Relaxed surfaces of Zr6Os2Ir (I4/mmm)

Miller indices refer to the conventional cell with roughly a = 3.3 Å, c = 31.9 Å. A slab's termination, or an adsorbate's site, needn't be the most stable one. Unless it was free, the lattice is the bulk crystal's, which may come from another functional.

A (001) slab (1 Ir, 2 Os and 6 Zr atoms), relaxed in r2SCAN:
9
Lattice="3.3049 0 0 0 3.3049 0 0 0 28.7626" pbc="T T F"
Zr 0 0 7.495
Os 1.652 1.652 8.954
Zr 0 0 10.697
Zr 1.652 1.652 12.751
Ir 0 0 14.381
Zr 1.652 1.652 16.012
Zr 0 0 18.066
Os 1.652 1.652 19.809
Zr 0 0 21.267

A (110) slab (5 Ir, 10 Os and 30 Zr atoms), relaxed in r2SCAN:
45
Lattice="4.6738 0 0 -2.3369 15.8247 0 0 0 24.3477" pbc="T T F"
Zr 2.337 1.524 7.493
Zr 0 3.787 7.521
Zr 0 6.772 7.524
Zr 2.337 9.052 7.524
Zr 2.337 12.038 7.521
Zr 0 14.301 7.493
Ir 0 0 7.634
Os 2.337 5.284 7.691
Os 0 10.541 7.691
Ir 2.337 0 9.721
Zr 0 1.641 9.821
Zr 2.337 3.628 9.83
Os 0 5.275 9.808
Os 2.337 10.55 9.808
Zr 0 12.197 9.83
Zr 2.337 14.183 9.821
Zr 2.337 6.9 9.851
Zr 0 8.925 9.851
Ir 0 0 12.174
Zr 2.337 1.605 12.174
Zr 0 3.659 12.174
Os 2.337 5.27 12.174
Zr 0 6.876 12.174
Zr 2.337 8.948 12.174
Os 0 10.555 12.174
Zr 2.337 12.165 12.174
Zr 0 14.22 12.174
Zr 0 1.641 14.526
Zr 2.337 3.628 14.517
Os 0 5.275 14.539
Zr 2.337 6.9 14.497
Zr 0 8.925 14.497
Os 2.337 10.55 14.539
Zr 0 12.197 14.517
Zr 2.337 14.183 14.526
Ir 2.337 0 14.627
Ir 0 0 16.713
Os 2.337 5.284 16.656
Os 0 10.541 16.656
Zr 0 3.787 16.827
Zr 0 6.772 16.824
Zr 2.337 9.052 16.824
Zr 2.337 12.038 16.827
Zr 2.337 1.524 16.855
Zr 0 14.301 16.855

A (109) slab (5 Ir, 10 Os and 30 Zr atoms), relaxed in r2SCAN:
45
Lattice="3.3049 0 0 -1.6524 21.7163 0 0 0 24.8412" pbc="T T F"
Zr 0 4.719 7.382
Zr 1.652 12.014 7.421
Zr 0 19.246 7.418
Zr 0 15.053 7.62
Zr 0 0.552 7.709
Zr 1.652 7.844 7.706
Os 1.652 2.739 7.862
Os 0 10.001 7.898
Ir 1.652 17.221 7.875
Ir 1.652 14.889 9.865
Os 1.652 0.438 9.987
Zr 0 2.785 9.995
Zr 1.652 5.387 10.001
Os 0 7.682 9.973
Zr 1.652 10.04 10.037
Zr 0 12.631 10.008
Zr 0 17.27 10.006
Zr 1.652 19.874 10.043
Zr 0 0.457 12.29
Zr 1.652 7.682 12.274
Zr 0 14.943 12.256
Os 0 5.413 12.397
Ir 1.652 12.663 12.421
Os 0 19.913 12.444
Zr 1.652 3.153 12.551
Zr 0 10.383 12.585
Zr 1.652 17.644 12.567
Zr 1.652 0.825 14.847
Zr 1.652 5.452 14.798
Zr 0 8.056 14.835
Zr 0 12.695 14.834
Zr 1.652 15.286 14.805
Zr 1.652 19.939 14.84
Os 0 3.172 14.854
Os 0 17.644 14.868
Ir 1.652 10.437 14.977
Os 0 15.325 16.943
Os 0 0.871 16.979
Ir 1.652 8.105 16.966
Zr 1.652 3.058 17.132
Zr 1.652 17.482 17.135
Zr 0 10.274 17.221
Zr 0 6.08 17.423
Zr 1.652 13.313 17.42
Zr 0 20.607 17.459

A (112) slab (5 Ir, 10 Os and 30 Zr atoms), relaxed in r2SCAN:
45
Lattice="4.6738 0 0 0 15.9963 0 0 0 26.2579" pbc="T T F"
Zr 0 8.726 7.516
Os 2.337 10.129 7.934
Zr 0 11.63 7.965
Zr 2.337 13.862 8.287
Ir 0 15.354 8.647
Zr 2.337 0.866 8.732
Zr 0 3.045 9.115
Os 2.337 4.483 9.485
Zr 0 6.028 9.525
Zr 2.337 8.16 9.773
Os 0 9.761 9.982
Zr 2.337 11.404 10.271
Zr 0 13.371 10.553
Ir 2.337 15.019 10.707
Zr 0 0.612 11.071
Zr 2.337 2.575 11.378
Os 0 4.182 11.609
Zr 2.337 5.789 11.838
Zr 0 7.811 12.107
Os 2.337 9.396 12.301
Zr 0 11.013 12.566
Zr 2.337 13.052 12.877
Ir 0 14.631 13.129
Zr 2.337 0.214 13.381
Zr 0 2.252 13.692
Os 2.337 3.869 13.957
Zr 0 5.454 14.151
Zr 2.337 7.476 14.419
Os 0 9.083 14.649
Zr 2.337 10.69 14.88
Zr 0 12.653 15.187
Ir 2.337 14.242 15.551
Zr 0 15.89 15.705
Zr 2.337 1.861 15.986
Os 0 3.504 16.276
Zr 2.337 5.105 16.485
Zr 0 7.237 16.733
Os 2.337 8.782 16.773
Zr 0 10.22 17.143
Zr 2.337 12.399 17.526
Ir 0 13.908 17.611
Zr 2.337 15.399 17.971
Zr 0 1.635 18.293
Os 2.337 3.136 18.324
Zr 0 4.539 18.742
